Relaxed surfaces of Zr2Fe2SiGe (Pmc21)

Miller indices refer to the conventional cell with roughly a = 3.7 Å, b = 7.8 Å, c = 6.6 Å. A slab's termination, or an adsorbate's site, needn't be the most stable one. Unless it was free, the lattice is the bulk crystal's, which may come from another functional.

A (011) slab (12 Fe, 6 Ge, 6 Si and 12 Zr atoms, net moment 26.8 μB), relaxed in r2SCAN with the first 12 atoms held:
36
Lattice="3.6914 0 0 0 10.1962 0 0 0 28.7742" pbc="T T F"
Ge 1.846 3.358 12.539
Zr 0 5.393 12.55
Zr 1.846 0.59 12.941
Fe 0 8.581 13.441
Ge 1.846 6.967 13.816
Fe 0 2.742 14.076
Fe 1.846 4.53 14.783
Si 0 0.338 14.943
Fe 1.846 9.007 15.315
Zr 0 6.669 15.829
Zr 1.846 1.912 16.18
Si 0 3.929 16.236
Ge 1.846 9.088 7.456
Zr 0 0.912 7.711
Zr 1.846 6.412 8.031
Ge 1.846 2.688 8.546
Fe 0 4.257 8.694
Fe 0 8.546 9.036
Fe 1.846 0.23 9.726
Si 0 6.259 9.952
Fe 1.846 4.699 10.29
Zr 0 2.366 10.73
Zr 1.846 7.795 11.156
Si 0 9.815 11.175
Ge 1.846 7.685 17.576
Zr 0 9.717 17.593
Zr 1.846 4.904 18.018
Fe 0 2.698 18.489
Ge 1.846 1.066 18.838
Fe 0 7.024 19.098
Fe 1.846 8.929 19.799
Fe 1.846 3.138 20.14
Si 0 4.639 20.14
Zr 0 0.875 20.805
Zr 1.846 6.349 21.091
Si 0 8.37 21.22

A (021) slab (16 Fe, 8 Ge, 8 Si and 16 Zr atoms, net moment 33 μB), relaxed in r2SCAN with the first 19 atoms held:
48
Lattice="3.6914 0 0 0 15.3672 0 0 0 29.1439" pbc="T T F"
Zr 1.846 0.505 12.131
Fe 0 2.91 12.498
Fe 1.846 4.831 12.58
Zr 0 7.194 12.866
Fe 0 13.952 13.326
Zr 0 10.649 13.53
Si 0 0.923 14.105
Si 0 4.74 14.149
Ge 1.846 8.723 14.186
Ge 1.846 12.551 14.21
Zr 1.846 2.816 14.758
Fe 1.846 14.97 14.958
Zr 1.846 6.24 15.474
Fe 0 8.644 15.841
Fe 1.846 10.565 15.923
Zr 0 12.929 16.209
Fe 0 4.32 16.67
Zr 0 1.016 16.873
Si 0 10.474 17.492
Ge 1.846 12.946 7.67
Zr 1.846 10.416 8.864
Fe 0 12.599 9.214
Fe 1.846 14.511 9.423
Zr 0 1.204 9.477
Fe 0 8.372 10.256
Zr 0 4.938 10.479
Ge 1.846 2.916 10.706
Ge 1.846 6.868 10.678
Si 0 10.658 10.77
Si 0 14.352 10.913
Zr 1.846 12.475 11.473
Fe 1.846 9.29 11.607
Si 0 6.651 17.449
Ge 1.846 14.463 17.527
Ge 1.846 2.941 17.553
Zr 1.846 8.532 18.123
Fe 1.846 5.348 18.412
Zr 1.846 11.96 18.829
Fe 1.846 1.002 19.214
Fe 0 14.321 19.18
Zr 0 3.377 19.513
Fe 0 9.929 19.986
Zr 0 6.715 20.174
Si 0 0.916 20.744
Si 0 12.387 20.881
Ge 1.846 8.558 21.019
Fe 1.846 10.964 21.313
Zr 1.846 14.328 21.264

A (012) slab (16 Fe, 8 Ge, 8 Si and 16 Zr atoms, net moment 32.9 μB), relaxed in r2SCAN with the first 20 atoms held:
48
Lattice="3.6914 0 0 0 16.8424 0 0 0 27.8495" pbc="T T F"
Zr 0 2.931 11.63
Fe 1.846 5.316 11.84
Fe 0 9.438 11.833
Si 0 6.885 11.941
Ge 1.846 13.548 12.849
Fe 1.846 10.932 13.042
Fe 0 15.199 12.974
Zr 1.846 0.611 13.157
Ge 1.846 3.373 13.601
Zr 1.846 8.017 13.592
Zr 0 5.311 14.221
Si 0 9.925 14.249
Zr 0 12.661 14.68
Fe 0 2.325 14.883
Fe 1.846 15.046 14.89
Si 0 16.614 14.992
Ge 1.846 6.435 15.899
Fe 0 8.086 16.024
Fe 1.846 3.819 16.093
Zr 1.846 10.341 16.207
Ge 1.846 0.479 7.643
Zr 0 2.344 8.332
Zr 0 10.266 8.638
Fe 0 16.302 8.775
Si 0 13.864 8.869
Fe 1.846 12.357 8.962
Ge 1.846 3.854 9.62
Fe 1.846 1.218 10.062
Zr 1.846 7.73 10.127
Fe 0 5.334 10.18
Zr 1.846 15.101 10.508
Ge 1.846 10.424 10.591
Si 0 0.178 11.183
Zr 0 12.39 11.2
Zr 1.846 0.909 16.648
Ge 1.846 13.137 16.646
Si 0 2.867 17.238
Zr 0 15.066 17.355
Zr 0 5.537 17.746
Fe 1.846 8.04 17.728
Fe 0 12.02 17.815
Si 0 9.474 18.158
Fe 0 1.034 18.858
Zr 1.846 3.094 19.146
Fe 1.846 13.768 19.125
Ge 1.846 16.28 19.084
Zr 1.846 10.874 19.539
Si 0 12.737 20.113

A (010) slab (16 Fe, 8 Ge, 8 Si and 16 Zr atoms, net moment 32.2 μB), relaxed in r2SCAN with the first 16 atoms held:
48
Lattice="3.6914 0 0 0 13.2759 0 0 0 30.4791" pbc="T T F"
Si 0 1.618 12.895
Si 0 8.256 12.895
Fe 0 5.844 13.4
Fe 0 12.482 13.4
Fe 1.846 0.906 14.297
Fe 1.846 7.544 14.297
Ge 1.846 5.078 14.869
Ge 1.846 11.716 14.869
Zr 0 3.092 15.24
Zr 0 9.73 15.24
Zr 0 6.411 16.406
Zr 0 13.049 16.406
Ge 1.846 1.759 16.777
Ge 1.846 8.397 16.777
Fe 1.846 4.225 17.349
Fe 1.846 10.863 17.349
Zr 0 10.223 7.935
Zr 0 13.183 8.678
Zr 0 6.252 8.776
Ge 1.846 1.944 8.919
Ge 1.846 8.36 8.918
Fe 1.846 10.946 9.564
Fe 1.846 4.264 9.704
Fe 0 2.521 10.454
Fe 0 9.111 10.501
Si 0 11.588 10.956
Si 0 4.936 11.099
Zr 1.846 0.29 11.345
Zr 1.846 6.899 11.365
Zr 1.846 3.582 12.523
Zr 1.846 10.229 12.468
Fe 0 2.558 18.18
Fe 0 9.157 18.279
Si 0 4.945 18.734
Si 0 11.538 18.797
Zr 1.846 0.257 19.095
Zr 1.846 6.917 19.16
Zr 1.846 3.6 20.249
Zr 1.846 10.249 20.401
Si 0 1.671 20.492
Si 0 8.252 20.728
Fe 0 12.586 21.097
Fe 0 5.692 21.191
Fe 1.846 7.221 21.842
Fe 1.846 1.063 21.885
Ge 1.846 12.071 22.545
Ge 1.846 4.971 22.774
Zr 0 2.907 22.886
